Relaxed structures from a DFT study of these cases:
- HfCl4 adsorbed on a full inhibitor layer of butylphosphonic acid (bound by BuPO3H2 + OH* → PC4H10O3* + H2O; 4.5 per nm²) on hydroxylated monoclinic ZrO2(-111), with 4.5 bridging OH per nm²
- the reaction [C4H10O3P]H* + HfCl4 → [C4H10O3P]HfCl3* + HCl at a full inhibitor layer of butylphosphonic acid (bound by BuPO3H2 + OH* → PC4H10O3* + H2O; 4.5 per nm²) on hydroxylated monoclinic ZrO2(-111), with 4.5 bridging OH per nm²
- the reaction O-H* + HfCl4 → O-HfCl3* + HCl at a full inhibitor layer of butylphosphonic acid (bound by BuPO3H2 + OH* → PC4H10O3* + H2O; 4.5 per nm²) on hydroxylated monoclinic ZrO2(-111), with 4.5 bridging OH per nm²
- HfCl4 adsorbed on a full inhibitor layer of butylphosphonic acid (bound by BuPO3H2 + OH* → PC4H10O3* + H2O; 4.5 per nm²), less one molecule per cell, on hydroxylated monoclinic ZrO2(-111), with 4.5 bridging OH per nm²
- the reaction [C4H10O3P]H* + HfCl4 → [C4H10O3P]HfCl3* + HCl at a full inhibitor layer of butylphosphonic acid (bound by BuPO3H2 + OH* → PC4H10O3* + H2O; 4.5 per nm²), less one molecule per cell, on hydroxylated monoclinic ZrO2(-111), with 4.5 bridging OH per nm²
- the reaction O-H* + HfCl4 → O-HfCl3* + HCl at a full inhibitor layer of butylphosphonic acid (bound by BuPO3H2 + OH* → PC4H10O3* + H2O; 4.5 per nm²), less one molecule per cell, on hydroxylated monoclinic ZrO2(-111), with 4.5 bridging OH per nm²

They can include metastable forms and reference structures, such as a clean host or a free molecule. Learned potentials proposed many of the starting structures, and made any amorphous part.

A slab (C20Cl4H57HfO88P5Zr36), relaxed in r2SCAN+rVV10 with the first 45 atoms held:
211
Lattice="11.9703 0 0 -4.9808 11.1149 0 0 0 32.5" pbc="T T F"
H 0.136 2.003 6.001
H 6.455 5.707 6.001
H 0.808 9.414 6
H 7.439 2.711 6.131
H 1.79 6.416 6.131
H -3.862 10.115 6.135
O -0.314 2.757 6.399
O 6.005 6.461 6.4
O 0.357 10.167 6.4
O 7.946 3.331 6.665
O 2.297 7.037 6.664
O -3.355 10.739 6.665
O 10.665 0.424 7.316
O 5.014 4.129 7.315
O -0.636 7.834 7.316
O 4.149 0.677 7.63
O 8.146 0.699 7.563
Zr 9.684 2.355 7.648
O -1.501 4.382 7.631
O 2.496 4.404 7.561
Zr 4.033 6.059 7.648
O -3.155 8.109 7.562
O 4.819 8.087 7.63
Zr -1.617 9.764 7.648
Zr 3.741 2.632 8.046
Zr -1.91 6.337 8.046
Zr 4.411 10.042 8.046
Zr 6.226 0.108 8.101
Zr 0.575 3.813 8.1
Zr 6.894 7.518 8.101
O 1.751 2.014 8.175
O 8.07 5.719 8.178
O 2.42 9.424 8.178
Zr 0.501 0.4 8.405
Zr 6.821 4.106 8.405
Zr 1.17 7.811 8.405
O 5.89 2.14 8.743
O 0.24 5.845 8.743
O 6.559 9.55 8.743
O -0.659 2.231 9.026
O 5.661 5.936 9.027
O 0.01 9.641 9.027
O 8.57 3.07 9.241
O 2.919 6.775 9.241
O -2.731 10.48 9.241
O 3.813 3.044 9.988
O -1.843 6.731 9.99
O 4.471 10.441 9.978
O 6.686 0.198 10.316
O 1.028 3.902 10.319
O 7.352 7.608 10.317
O 0.237 0.311 10.537
O 6.568 4.028 10.548
O 0.914 7.722 10.539
Zr 5.539 2.048 10.879
Zr -0.107 5.751 10.886
Zr 6.215 9.45 10.868
O 4.245 0.467 10.99
O -1.405 4.169 11.038
O 4.904 7.87 11.007
Zr -0.269 2.336 11.145
Zr 0.41 9.743 11.118
Zr 8.62 3.557 11.246
Zr 6.06 6.058 11.16
Zr -2.674 10.962 11.237
Zr 2.973 7.251 11.26
O 9.748 1.739 11.436
O -1.533 9.156 11.43
O 4.111 5.44 11.455
Zr 8.441 0.15 11.582
Zr 2.802 3.857 11.592
Zr -2.835 7.571 11.598
O 1.806 1.877 11.812
O 8.13 5.593 11.859
O 2.447 9.274 11.869
O 7.305 2.005 12.101
O 1.664 5.683 12.093
O -3.973 9.396 12.076
O 5.134 10.254 12.441
O 4.512 2.861 12.497
O -1.11 6.616 12.492
O 0.48 10.285 13.141
O -0.154 2.828 13.185
O 6.161 6.6 13.171
O 8.951 3.707 13.423
O -2.299 11.107 13.416
O 3.295 7.377 13.461
O 8.063 0.067 13.695
O 2.471 3.737 13.735
O -3.171 7.517 13.716
O 0.165 0.195 13.852
Zr 1.506 1.732 13.925
Zr 7.871 5.513 13.98
Zr 2.2 9.184 14.011
O 6.519 3.944 14.116
O 0.895 7.6 14.186
Zr 7.673 2.104 14.266
Zr 2.05 5.761 14.294
Zr -3.624 9.542 14.262
Zr 5.198 10.772 14.442
Zr 4.597 3.412 14.509
Zr -1.095 7.065 14.549
Zr -1.328 3.64 14.666
O 0.119 5.114 14.657
Zr 5.026 7.388 14.714
O 6.466 8.945 14.7
Zr -0.549 10.954 14.672
O 5.793 1.483 14.756
O 9.691 1.672 14.761
O 4.127 5.396 14.851
O -1.593 9.115 14.966
O -2.356 5.484 15.081
O 3.95 9.19 15.085
O 3.276 1.716 15.152
O 6.882 6.299 15.716
O 1.012 9.922 15.737
O 0.578 1.996 15.846
O -3.544 10.737 16.125
H 3.292 1.568 16.16
H 0.649 9.161 16.216
O 7.959 3.122 16.252
O 1.997 6.164 16.367
O 10.957 0.09 16.504
P 0.413 0.657 16.638
O 4.896 3.348 16.749
O -0.363 7.103 16.677
O 10.422 3.437 16.801
O 5.078 7.362 16.911
P 6.369 6.601 17.139
H 9.811 0.902 17.243
P 9.049 2.957 17.303
P 0.798 6.338 17.3
H -0.379 4.443 17.415
H 5.694 4.561 17.396
O 3.837 1.155 17.489
H 7.62 8.522 17.613
O 9.128 1.454 17.746
H 8.58 7.059 17.765
P 4.575 2.395 17.912
O 0.345 4.939 17.874
O 6.172 5.275 17.931
C 7.616 7.509 18.034
H 6.53 1.478 18.089
C 0.72 1.019 18.376
H 1.774 0.779 18.545
H 0.617 2.104 18.493
H 8.805 4.918 18.54
H 1.669 8.175 18.513
H 2.779 3.69 18.574
O 5.934 1.985 18.665
C 8.728 3.86 18.809
C 1.452 7.133 18.767
H 2.426 6.655 18.929
C 3.692 3.393 19.108
H 7.7 3.687 19.13
H 10.743 0.592 19.195
H 4.276 4.31 19.242
H 6.829 10.327 19.192
C 11.778 0.293 19.365
H -1.225 3.531 19.549
C 7.44 7.535 19.552
Cl 2.995 10.487 19.664
H 6.505 8.046 19.809
C 9.716 3.512 19.924
H 7.345 6.51 19.927
H -0.317 7.625 19.903
H -2.433 7.707 19.933
H -3.258 9.244 19.872
C 0.585 7.015 20.015
H 0.251 5.979 20.125
C -3.353 8.216 20.239
H 2.819 1.83 20.32
H 9.525 2.488 20.259
C 3.353 2.774 20.456
C 0.172 0.597 20.813
H 1.556 3.901 20.811
H -2.026 5.463 20.798
H 0.287 1.682 20.929
H 4.276 2.536 20.99
H 1.15 0.161 21.053
C 9.599 4.469 21.106
Cl -0.518 10.594 21.126
H 1.598 8.486 21.202
C 2.516 3.718 21.312
H 2.275 6.892 21.34
C 1.321 7.427 21.281
Hf 6.678 0.06 21.432
H 8.544 4.583 21.375
H 3.019 4.691 21.363
H 10.147 0.631 21.646
H 5.901 10.149 21.646
C 11.09 0.097 21.793
C -3.471 8.203 21.756
Cl 6.911 2.317 21.868
H -0.525 3.859 22.066
H 8.486 7.179 22.138
H 7.579 8.69 22.085
H -2.636 8.726 22.226
C -1.583 3.987 22.314
C 0.507 7.187 22.54
H -0.448 7.716 22.497
H 0.289 6.122 22.65
H 1.782 2.22 22.701
H 10.013 3.021 22.66
C 2.293 3.185 22.72
H 11.395 0.242 22.831
H -1.649 4.69 23.146
H 3.248 3.041 23.232
H 1.693 3.87 23.321
H 1.036 7.517 23.434
Cl 2.505 10.206 23.362

A slab (C20Cl4H57HfO88P5Zr36), relaxed in r2SCAN+rVV10 with the first 45 atoms held:
211
Lattice="11.9703 0 0 -4.9808 11.1149 0 0 0 32.5" pbc="T T F"
H 0.136 2.003 6.001
H 6.455 5.707 6.001
H 0.808 9.414 6
H 7.439 2.711 6.131
H 1.79 6.416 6.131
H -3.862 10.115 6.135
O -0.314 2.757 6.399
O 6.005 6.461 6.4
O 0.357 10.167 6.4
O 7.946 3.331 6.665
O 2.297 7.037 6.664
O -3.355 10.739 6.665
O 10.665 0.424 7.316
O 5.014 4.129 7.315
O -0.636 7.834 7.316
O 4.149 0.677 7.63
O 8.146 0.699 7.563
Zr 9.684 2.355 7.648
O -1.501 4.382 7.631
O 2.496 4.404 7.561
Zr 4.033 6.059 7.648
O -3.155 8.109 7.562
O 4.819 8.087 7.63
Zr -1.617 9.764 7.648
Zr 3.741 2.632 8.046
Zr -1.91 6.337 8.046
Zr 4.411 10.042 8.046
Zr 6.226 0.108 8.101
Zr 0.575 3.813 8.1
Zr 6.894 7.518 8.101
O 1.751 2.014 8.175
O 8.07 5.719 8.178
O 2.42 9.424 8.178
Zr 0.501 0.4 8.405
Zr 6.821 4.106 8.405
Zr 1.17 7.811 8.405
O 5.89 2.14 8.743
O 0.24 5.845 8.743
O 6.559 9.55 8.743
O -0.659 2.231 9.026
O 5.661 5.936 9.027
O 0.01 9.641 9.027
O 8.57 3.07 9.241
O 2.919 6.775 9.241
O -2.731 10.48 9.241
O 3.813 3.039 9.985
O -1.845 6.727 9.991
O 4.469 10.436 9.977
O 6.683 0.194 10.319
O 1.025 3.907 10.315
O 7.353 7.601 10.318
O 0.234 0.308 10.537
O 6.569 4.03 10.548
O 0.914 7.726 10.539
Zr 5.543 2.047 10.875
Zr -0.106 5.754 10.885
Zr 6.217 9.448 10.864
O 4.248 0.467 11.006
O -1.408 4.171 11.034
O 4.908 7.867 11.015
Zr -0.277 2.341 11.142
Zr 0.404 9.745 11.139
Zr 6.061 6.056 11.163
Zr -2.673 10.957 11.235
Zr 8.621 3.557 11.25
Zr 2.971 7.252 11.259
O 9.747 1.736 11.433
O 4.11 5.443 11.449
O -1.539 9.151 11.422
Zr 8.44 0.149 11.578
Zr 2.797 3.869 11.579
Zr -2.834 7.561 11.6
O 1.799 1.88 11.797
O 8.13 5.586 11.873
O 2.445 9.272 11.876
O 7.309 2.005 12.094
O 1.662 5.694 12.088
O -3.971 9.386 12.072
O 5.131 10.246 12.433
O 4.518 2.878 12.482
O -1.102 6.623 12.494
O -0.177 2.832 13.185
O 6.16 6.577 13.183
O 0.455 10.238 13.179
O 8.962 3.698 13.438
O -2.297 11.105 13.411
O 3.297 7.362 13.466
O 8.069 0.064 13.691
O 2.462 3.751 13.699
O -3.173 7.504 13.72
O 0.163 0.182 13.826
Zr 1.475 1.734 13.886
Zr 7.87 5.5 13.999
Zr 2.192 9.179 14.01
O 6.535 3.925 14.136
O 0.907 7.592 14.22
Zr -3.616 9.531 14.242
Zr 7.691 2.091 14.268
Zr 2.048 5.747 14.303
Zr 5.203 10.757 14.428
Zr 4.601 3.407 14.479
Zr -1.093 7.057 14.553
O 5.783 1.455 14.698
Zr -1.33 3.633 14.72
O 0.11 5.103 14.653
Zr 5.024 7.386 14.712
O 6.475 8.925 14.688
Zr -0.584 10.963 14.724
O 9.726 1.649 14.761
O 4.126 5.372 14.881
O -1.589 9.103 14.97
O 3.232 1.775 15.093
O -2.361 5.482 15.099
O 3.95 9.187 15.081
O 0.548 2.004 15.824
O 6.832 6.224 15.764
O 1.068 9.972 15.775
H 3.228 1.581 16.067
O -3.491 10.764 16.063
O 8.03 3.014 16.232
H 0.704 9.228 16.281
O 1.984 6.08 16.387
O 11.009 0.032 16.479
P 0.441 0.647 16.593
O 4.959 3.114 16.711
O -0.345 7.121 16.657
O -1.563 3.501 16.893
O 5.032 7.375 16.897
H 6.559 0.483 17.153
O 4.054 0.768 17.15
H 9.945 0.859 17.233
P 6.235 6.492 17.162
P 9.071 2.877 17.345
P 0.821 6.405 17.323
H 5.465 4.411 17.354
P 4.992 1.866 17.62
H -0.36 4.557 17.59
O 6.429 1.225 17.775
O 9.297 1.395 17.794
H 7.61 8.267 17.846
O 5.858 5.176 17.899
H 8.424 6.713 17.955
O 0.327 5.092 18.056
C 7.487 7.234 18.193
H 2.173 8.13 18.15
C 0.793 0.989 18.316
H 1.877 0.871 18.417
H -0.891 8.867 18.427
H 0.563 2.046 18.481
H 3.434 4.112 18.543
H 7.718 4.39 18.506
C 1.562 7.363 18.643
H 0.538 9.858 18.624
C 8.463 3.667 18.831
H 2.279 6.676 19.105
H 7.174 10.169 19.072
H 10.946 0.305 19.249
H -1.906 5.076 19.175
C -0.147 9.191 19.161
C 0.05 0.112 19.321
C 4.668 2.493 19.268
H 2.527 2.795 19.254
H 7.918 2.884 19.368
C 3.432 3.395 19.369
H 5.564 3.066 19.538
H -0.929 2.847 19.693
C 9.49 4.336 19.74
C 7.209 7.167 19.696
C 0.637 7.992 19.684
H 4.615 1.639 19.947
H 6.286 7.709 19.932
H -1.464 10.752 19.876
H 7.035 6.126 19.983
H -0.054 7.239 20.083
H -2.664 7.316 20.127
H -3.537 8.813 20.33
C -0.815 9.973 20.281
C 10.451 3.387 20.439
H 8.942 4.895 20.505
C 8.368 7.736 20.506
H 1.254 8.317 20.53
C 3.361 4.154 20.692
H 2.498 4.827 20.653
Cl 7.752 0.279 20.776
C 0.513 0.369 20.75
H 4.249 4.79 20.787
H 1.552 0.042 20.867
H 0.513 1.448 20.934
H 0.021 4.837 20.86
H -1.424 9.324 20.913
H -0.071 10.447 20.926
H 9.878 2.615 20.973
C -0.606 4.127 21.404
H 6.55 9.722 21.574
H 10.578 0.076 21.721
H 2.358 2.599 21.821
C 6.613 10.794 21.771
C 3.232 3.249 21.909
H 4.104 2.604 22.028
H 0.051 3.448 21.952
C 8.249 7.45 21.997
H -1.19 4.687 22.139
Cl 6.928 3.665 22.23
H 8.308 6.377 22.194
H 7.296 7.802 22.397
H -2.924 7.937 22.562
Hf 7.363 1.452 22.713
H 3.13 3.828 22.829
H 6.978 10.928 22.791
Cl 5.538 0.532 23.771
Cl 9.188 1.339 24.11

A slab (C20Cl4H57HfO88P5Zr36), relaxed in r2SCAN+rVV10 with the first 45 atoms held:
211
Lattice="11.9703 0 0 -4.9808 11.1149 0 0 0 32.5" pbc="T T F"
H 0.136 2.003 6.001
H 6.455 5.707 6.001
H 0.808 9.414 6
H 7.439 2.711 6.131
H 1.79 6.416 6.131
H -3.862 10.115 6.135
O -0.314 2.757 6.399
O 6.005 6.461 6.4
O 0.357 10.167 6.4
O 7.946 3.331 6.665
O 2.297 7.037 6.664
O -3.355 10.739 6.665
O 10.665 0.424 7.316
O 5.014 4.129 7.315
O -0.636 7.834 7.316
O 4.149 0.677 7.63
O 8.146 0.699 7.563
Zr 9.684 2.355 7.648
O -1.501 4.382 7.631
O 2.496 4.404 7.561
Zr 4.033 6.059 7.648
O -3.155 8.109 7.562
O 4.819 8.087 7.63
Zr -1.617 9.764 7.648
Zr 3.741 2.632 8.046
Zr -1.91 6.337 8.046
Zr 4.411 10.042 8.046
Zr 6.226 0.108 8.101
Zr 0.575 3.813 8.1
Zr 6.894 7.518 8.101
O 1.751 2.014 8.175
O 8.07 5.719 8.178
O 2.42 9.424 8.178
Zr 0.501 0.4 8.405
Zr 6.821 4.106 8.405
Zr 1.17 7.811 8.405
O 5.89 2.14 8.743
O 0.24 5.845 8.743
O 6.559 9.55 8.743
O -0.659 2.231 9.026
O 5.661 5.936 9.027
O 0.01 9.641 9.027
O 8.57 3.07 9.241
O 2.919 6.775 9.241
O -2.731 10.48 9.241
O 3.813 3.033 9.989
O -1.846 6.728 9.986
O 4.471 10.434 9.977
O 6.684 0.197 10.324
O 1.026 3.907 10.314
O 7.352 7.603 10.318
O 0.235 0.306 10.536
O 6.569 4.028 10.547
O 0.912 7.725 10.542
Zr 5.542 2.048 10.875
Zr -0.107 5.755 10.887
Zr 6.218 9.447 10.864
O 4.254 0.468 11.021
O -1.412 4.169 11.021
O 4.908 7.869 11.016
Zr -0.277 2.337 11.125
Zr 8.623 3.554 11.245
Zr 6.058 6.058 11.162
Zr 0.407 9.746 11.161
Zr -2.666 10.953 11.236
Zr 2.968 7.253 11.261
O 9.743 1.732 11.429
O 4.109 5.445 11.44
O -1.538 9.147 11.422
Zr 8.441 0.143 11.576
Zr 2.799 3.876 11.582
Zr -2.831 7.559 11.595
O 1.807 1.879 11.784
O 8.123 5.583 11.867
O 2.451 9.27 11.873
O 7.303 2.006 12.106
O 1.665 5.692 12.089
O -3.971 9.39 12.075
O 5.134 10.242 12.437
O 4.541 2.907 12.495
O -1.12 6.6 12.485
O -0.176 2.831 13.151
O 6.146 6.566 13.189
O 0.449 10.213 13.206
O 8.949 3.678 13.433
O -2.294 11.111 13.413
O 3.307 7.353 13.478
O 8.078 0.061 13.683
O 2.465 3.746 13.698
O -3.178 7.51 13.711
O 0.151 0.188 13.82
Zr 1.479 1.727 13.857
Zr 7.879 5.505 13.984
Zr 2.185 9.164 14.016
O 6.557 3.932 14.246
O 0.882 7.577 14.156
Zr -3.62 9.541 14.236
Zr 7.689 2.08 14.253
Zr 2.049 5.752 14.311
Zr 5.196 10.756 14.429
Zr 4.606 3.394 14.493
Zr -1.1 7.072 14.553
O 5.776 1.495 14.703
Zr -1.304 3.627 14.685
O 0.137 5.084 14.662
Zr 5.026 7.378 14.735
O 6.474 8.936 14.709
O 9.701 1.657 14.792
Zr -0.579 10.939 14.808
O 4.125 5.357 14.906
O -1.624 9.105 14.972
O 3.22 1.767 15.098
O -2.352 5.458 15.058
O 3.957 9.186 15.097
O 1.121 9.94 15.709
O 0.495 2.073 15.761
O 6.904 6.278 15.756
O -3.472 10.868 16.048
H 3.098 1.688 16.054
O 7.977 2.863 16.429
O 1.978 6.275 16.372
O 11.029 0.06 16.497
H 1.501 10.36 16.488
P 0.44 0.73 16.563
O -0.475 7.016 16.629
O 4.787 3.031 16.844
O -1.568 3.512 16.841
O 5.03 7.261 16.917
O 4.235 0.517 17.001
H 7.026 1.932 17.222
P 6.285 6.443 17.156
H 10.027 0.827 17.304
P 0.76 6.421 17.281
P 9.153 2.853 17.427
H 5.5 4.352 17.383
H -0.302 4.507 17.492
P 4.938 1.709 17.63
O 6.455 1.357 17.82
O 6.032 5.072 17.848
O 9.435 1.397 17.911
O 0.42 5.013 17.93
H 7.54 8.278 17.89
H 8.423 6.775 18.098
H 1.533 1.974 18.235
C 7.444 7.247 18.249
C 0.786 1.176 18.264
H 1.626 8.346 18.334
H -0.128 1.63 18.658
H 8.422 4.705 18.699
C 1.236 7.393 18.705
H -2.759 10.779 18.744
C 8.716 3.684 18.946
H -4.423 10.281 18.986
C 1.253 0.003 19.121
H 3.268 2.292 19.178
H 2.075 6.869 19.176
H -0.673 8.241 19.231
C 4.292 1.927 19.291
H 7.827 3.186 19.343
H -1.261 4.234 19.571
H 4.225 0.93 19.74
H 5.297 3.807 19.672
C 7.019 7.194 19.718
C 0.085 7.598 19.689
H 6.078 7.741 19.846
H -0.402 6.633 19.879
C 9.861 3.662 19.959
H 6.811 6.156 19.997
H 10.208 2.633 20.087
C 5.079 2.872 20.196
H 6.044 2.414 20.436
H -3.684 8.796 20.388
Cl 8.141 0.275 20.521
H -2.951 7.221 20.494
C 1.327 0.348 20.611
H 1.761 1.346 20.734
C 8.078 7.758 20.655
H 11.22 0.957 20.819
H 0.998 9.161 20.851
C 0.534 8.181 21.025
H -2.967 10.773 21.114
H 3.377 3.669 21.237
H 9.018 5.209 21.195
C -0.03 0.291 21.3
C 9.462 4.217 21.32
H 6.547 10.394 21.253
H 1.317 7.543 21.449
C 4.332 3.193 21.486
H -1.38 8.998 21.631
H 8.677 3.584 21.753
H -0.547 4.957 21.861
H 5.361 5.053 21.906
H 4.085 2.262 22.008
C -0.616 8.315 22.012
C 7.665 7.667 22.117
H -1.097 7.348 22.178
C -1.319 4.298 22.267
H 6.716 8.18 22.29
H 0.041 0.579 22.35
H -0.867 3.314 22.412
C 5.137 4.104 22.402
H 7.532 6.626 22.424
H 6.09 3.643 22.676
H -3.559 8.116 22.775
Hf 3.001 10.961 22.764
H -0.283 8.691 22.98
H -1.606 4.681 23.248
Cl 3.623 8.784 23.202
H 4.6 4.328 23.325
Cl 5.818 0.259 23.443
Cl 9.359 1.284 23.922

A slab (C20H57O88P5Zr36), relaxed in r2SCAN+rVV10 with the first 45 atoms held:
206
Lattice="11.9703 0 0 -4.9808 11.1149 0 0 0 30" pbc="T T F"
H 0.136 2.003 6.001
H 6.455 5.707 6.001
H 0.808 9.414 6
H 7.439 2.711 6.131
H 1.79 6.416 6.131
H -3.862 10.115 6.135
O -0.314 2.757 6.399
O 6.005 6.461 6.4
O 0.357 10.167 6.4
O 7.946 3.331 6.665
O 2.297 7.037 6.664
O -3.355 10.739 6.665
O 10.665 0.424 7.316
O 5.014 4.129 7.315
O -0.636 7.834 7.316
O 4.149 0.677 7.63
O 8.146 0.699 7.563
Zr 9.684 2.355 7.648
O -1.501 4.382 7.631
O 2.496 4.404 7.561
Zr 4.033 6.059 7.648
O -3.155 8.109 7.562
O 4.819 8.087 7.63
Zr -1.617 9.764 7.648
Zr 3.741 2.632 8.046
Zr -1.91 6.337 8.046
Zr 4.411 10.042 8.046
Zr 6.226 0.108 8.101
Zr 0.575 3.813 8.1
Zr 6.894 7.518 8.101
O 1.751 2.014 8.175
O 8.07 5.719 8.178
O 2.42 9.424 8.178
Zr 0.501 0.4 8.405
Zr 6.821 4.106 8.405
Zr 1.17 7.811 8.405
O 5.89 2.14 8.743
O 0.24 5.845 8.743
O 6.559 9.55 8.743
O -0.659 2.231 9.026
O 5.661 5.936 9.027
O 0.01 9.641 9.027
O 8.57 3.07 9.241
O 2.919 6.775 9.241
O -2.731 10.48 9.241
O 3.809 3.042 9.988
O -1.842 6.72 9.984
O 4.467 10.443 9.981
O 6.689 0.199 10.314
O 1.029 3.899 10.326
O 7.348 7.602 10.311
O 0.241 0.322 10.542
O 6.565 4.022 10.546
O 0.918 7.721 10.542
Zr 5.545 2.045 10.875
Zr -0.099 5.746 10.88
Zr 6.21 9.453 10.865
O 4.242 0.473 10.982
O 4.905 7.874 11.016
O -1.399 4.162 11.06
Zr 0.411 9.746 11.119
Zr -0.266 2.342 11.181
Zr 8.621 3.543 11.247
Zr 6.053 6.053 11.154
Zr -2.677 10.965 11.228
Zr 2.971 7.254 11.267
O 9.754 1.737 11.442
O 4.102 5.444 11.442
O -1.535 9.151 11.422
Zr 8.439 0.153 11.593
Zr 2.803 3.862 11.593
Zr -2.842 7.57 11.574
O 1.813 1.881 11.835
O 8.125 5.577 11.848
O 2.459 9.278 11.875
O 7.308 2.002 12.109
O 1.661 5.683 12.105
O -3.982 9.395 12.061
O 5.158 10.277 12.446
O 4.527 2.883 12.487
O -1.116 6.605 12.468
O 0.508 10.335 13.108
O -0.149 2.816 13.248
O 6.13 6.556 13.168
O 8.955 3.687 13.441
O -2.322 11.075 13.379
O 3.294 7.38 13.467
O 8.087 0.068 13.713
O 2.461 3.747 13.738
O -3.188 7.497 13.679
Zr 1.579 1.721 13.949
O 0.204 0.19 13.952
Zr 7.86 5.49 13.958
Zr 2.187 9.197 14.015
O 0.886 7.61 14.131
O 6.533 3.926 14.218
Zr -3.622 9.513 14.24
Zr 7.696 2.094 14.315
Zr 2.042 5.768 14.31
Zr 4.563 3.348 14.503
Zr -1.114 7.078 14.494
Zr 5.215 10.751 14.451
Zr -0.583 11.016 14.619
Zr -1.343 3.652 14.715
O 0.118 5.12 14.714
Zr 5.015 7.364 14.727
O 6.452 8.913 14.665
O 5.813 1.489 14.769
O 9.744 1.655 14.806
O 4.088 5.391 14.884
O -1.6 9.116 14.876
O 3.332 1.691 15.084
O -2.37 5.492 15.081
O 3.938 9.173 15.111
O 6.906 6.34 15.664
O 0.93 9.927 15.726
O 0.717 1.858 16.021
H 0.482 9.137 16.078
O -3.466 10.559 16.215
O 8.012 2.955 16.328
O 1.954 6.289 16.398
O 6.045 11.072 16.511
O -0.392 7.329 16.557
P 0.489 0.462 16.723
H 1.648 2.715 16.747
O 4.725 3.433 16.801
O -1.535 3.451 16.89
O 5.153 7.317 16.982
P 6.459 6.562 17.118
H 9.955 0.775 17.258
O 2.177 3.422 17.293
H 5.792 4.505 17.329
P 0.791 6.713 17.285
P 9.116 2.814 17.375
H 8.691 6.879 17.564
H -0.283 4.857 17.704
H 7.83 8.396 17.731
O 9.319 1.325 17.817
P 3.612 3.256 17.808
O 6.328 5.183 17.833
H 2.117 8.528 17.784
C 7.796 7.338 18.008
H 4.512 1.325 18.128
O 0.261 5.516 18.182
O 3.73 1.795 18.443
C 1.466 7.918 18.424
C 0.679 0.771 18.492
H -0.427 8.948 18.51
H 1.186 1.729 18.608
H 3.74 5.422 18.614
H 1.318 10.683 18.564
H 8.678 4.653 18.783
H -2.631 10.559 18.843
H -0.336 0.915 18.875
C 8.571 3.574 18.908
H 7.497 3.382 18.956
C 3.766 4.449 19.123
H 2.135 7.399 19.114
C 0.453 8.81 19.147
C -3.573 10.836 19.328
H -4.176 9.926 19.394
H -0.674 3.041 19.538
H 4.775 4.347 19.53
H -2.071 6.619 19.478
C 7.811 7.117 19.525
C 1.04 10.178 19.499
H 1.724 4.523 19.806
H 7.417 6.124 19.757
H 3.089 9.59 19.911
H 7.144 7.83 20.023
H -2.393 8.258 19.971
H 0.263 10.786 19.979
C -2.746 7.231 20.087
H 0.101 8.309 20.056
C 9.246 3.094 20.191
C 2.721 4.399 20.235
H -1.153 4.571 20.226
H 9.157 2.006 20.258
C -1.263 3.487 20.344
C 2.261 10.101 20.407
H 2.28 1.177 20.625
C 1.676 0.269 20.727
H 2.742 3.423 20.732
H 3.096 6.456 20.73
H 2.612 11.097 20.682
H 8.682 3.502 21.039
H 0.726 0.583 21.17
C 2.986 5.503 21.259
H 2.03 9.558 21.328
H -1.652 10.075 21.253
C -2.652 6.795 21.542
H 9.082 5.733 21.643
C -0.717 3.055 21.698
H 3.952 5.323 21.745
C -2.609 10.41 21.663
H 0.362 3.193 21.765
H 0.919 5.803 21.827
H -3.219 9.523 21.835
H 11.039 1.999 21.881
H -1.648 6.951 21.943
H 8.619 7.346 22.174
C 1.888 5.629 22.303
H -1.18 3.628 22.506
H -2.412 10.869 22.634
H 1.8 4.721 22.903
H 2.082 6.46 22.985
